Relaxed structures from a DFT study of these cases:
- H2 adsorbed on a full inhibitor layer of ethanethiol (bound by EtSH → C2H5S* + ½ H2; 6.1 per nm²) on bare Cu(111)
- the reaction C2H5S* + H2 → EtSH + H* at a full inhibitor layer of ethanethiol (bound by EtSH → C2H5S* + ½ H2; 6.1 per nm²) on bare Cu(111)

They can include metastable forms and reference structures, such as a clean host or a free molecule. Learned potentials proposed many of the starting structures, and made any amorphous part.

A slab (C16Cu108H41S8), relaxed in r2SCAN+rVV10 with the first 54 atoms held:
173
Lattice="13.0813 0 0 -6.5407 11.3288 0 0 0 27.5" pbc="T T F"
Cu 2.907 0 6
Cu 7.267 0 6
Cu 11.628 0 6
Cu 0.727 1.259 6
Cu 5.087 1.259 6
Cu 9.448 1.259 6
Cu -1.454 2.518 6
Cu 2.907 2.518 6
Cu 7.267 2.518 6
Cu 0.727 3.776 6
Cu 5.087 3.776 6
Cu 9.448 3.776 6
Cu -1.454 5.035 6
Cu 2.907 5.035 6
Cu 7.267 5.035 6
Cu -3.634 6.294 6
Cu 0.727 6.294 6
Cu 5.087 6.294 6
Cu -1.454 7.552 6
Cu 2.907 7.552 6
Cu 7.267 7.552 6
Cu -3.634 8.811 6
Cu 0.727 8.811 6
Cu 5.087 8.811 6
Cu -5.814 10.07 6
Cu -1.454 10.07 6
Cu 2.907 10.07 6
Cu 1.454 0 8.056
Cu 5.814 0 8.056
Cu 10.174 0 8.056
Cu -0.727 1.259 8.056
Cu 3.634 1.259 8.056
Cu 7.994 1.259 8.056
Cu 1.454 2.518 8.056
Cu 5.814 2.518 8.056
Cu 10.174 2.518 8.056
Cu -0.727 3.776 8.056
Cu 3.634 3.776 8.056
Cu 7.994 3.776 8.056
Cu -2.907 5.035 8.056
Cu 1.454 5.035 8.056
Cu 5.814 5.035 8.056
Cu -0.727 6.294 8.056
Cu 3.634 6.294 8.056
Cu 7.994 6.294 8.056
Cu -2.907 7.552 8.056
Cu 1.454 7.552 8.056
Cu 5.814 7.552 8.056
Cu -5.087 8.811 8.056
Cu -0.727 8.811 8.056
Cu 3.634 8.811 8.056
Cu -2.907 10.07 8.056
Cu 1.454 10.07 8.056
Cu 5.814 10.07 8.056
Cu 4.367 10.071 10.047
Cu 8.73 0.002 10.104
Cu 6.522 1.241 10.131
Cu 2.176 1.256 10.126
Cu 10.906 1.265 10.121
Cu -0.001 2.509 10.079
Cu 4.36 2.511 10.095
Cu 8.716 2.519 10.08
Cu 6.54 3.748 10.093
Cu -2.166 3.77 10.134
Cu 2.195 3.773 10.116
Cu 4.358 5.027 10.131
Cu 8.709 5.012 10.138
Cu -0.008 5.055 10.112
Cu -2.191 6.297 10.082
Cu 2.173 6.281 10.084
Cu 6.543 6.295 10.107
Cu 0.008 7.547 10.146
Cu 4.364 7.543 10.111
Cu 8.705 7.514 10.1
Cu -2.189 8.786 10.113
Cu 2.164 8.819 10.1
Cu 6.532 8.801 10.116
Cu -4.372 10.073 10.096
Cu -0.014 10.071 10.085
Cu -2.184 11.301 10.089
Cu 6.539 11.315 10.125
Cu 5.072 1.215 12.136
Cu 9.448 1.285 12.14
Cu 5.101 3.724 12.131
Cu 0.711 3.799 12.073
Cu 7.249 5.005 12.135
Cu 2.886 7.575 12.087
Cu -3.658 8.776 12.086
Cu 5.036 8.847 12.142
Cu -1.509 10 12.148
Cu 2.921 10.076 12.142
Cu -3.63 11.267 12.139
Cu 0.773 11.317 12.136
Cu 5.039 11.306 12.143
Cu 0.754 1.273 12.151
Cu 7.236 2.455 12.157
Cu -1.429 2.568 12.206
Cu 2.898 2.598 12.164
Cu 9.485 3.765 12.161
Cu -1.445 5.074 12.152
Cu 2.933 5.066 12.18
Cu 9.409 6.234 12.165
Cu 0.744 6.34 12.226
Cu 5.08 6.39 12.161
Cu -1.422 7.538 12.17
Cu 7.279 7.542 12.19
Cu 0.743 8.855 12.174
Cu -5.805 10.101 12.169
H 4.289 10.071 13.13
S 3.58 1.364 13.908
S 5.751 5.117 13.903
S -0.137 10.174 13.944
S -0.506 1.522 13.992
S 8.624 2.576 13.961
S -2.387 6.56 13.989
S 7.218 8.862 14.034
S 1.885 5.676 14.086
H -3.551 9.413 14.565
H 2.608 7.911 14.706
H 5.621 2.338 14.778
H -2.01 4.3 14.792
H 7.775 6.057 14.831
H 8.564 0.353 14.883
H 3.893 6.715 14.885
H 0.158 7.981 14.93
H 0.369 3.561 14.96
H 10.16 1.108 15.103
C 2.838 6.911 15.078
C 9.082 1.263 15.19
C 4.777 1.831 15.249
C -1.788 5.29 15.197
C -4.428 9.148 15.164
H 1.407 2.175 15.27
C 0.373 2.519 15.277
H -0.705 5.417 15.259
C 6.966 5.466 15.263
C 0.196 8.994 15.334
H 7.362 4.486 15.54
H -4.986 11.175 15.619
H 5.127 0.88 15.656
H -4.224 8.194 15.657
H 1.212 9.208 15.668
H 3.711 3.614 15.818
H 5.942 7.163 16.114
H -1.822 8.988 16.092
C -4.772 10.246 16.149
C 4.1 2.705 16.283
C 6.297 6.177 16.42
C -0.811 9.195 16.446
H 9.538 5.359 16.457
C -2.466 5.513 16.536
C 2.509 6.752 16.549
C 8.673 1.704 16.581
H 7.593 1.849 16.646
C -0.286 2.326 16.626
H -1.333 2.635 16.602
H 1.444 6.897 16.741
H -5.648 9.979 16.744
H 3.274 2.182 16.77
H 5.452 5.604 16.806
H -0.778 10.217 16.831
H -3.93 10.421 16.827
H -0.252 1.279 16.935
H 9.159 2.641 16.86
H 2.778 5.752 16.898
H -2.292 6.526 16.902
H 4.823 2.993 17.054
H 3.069 7.482 17.142
H 7.017 6.312 17.234
H 8.961 0.942 17.312
H -2.073 4.811 17.277
H -0.592 8.515 17.275
H 0.23 2.925 17.383
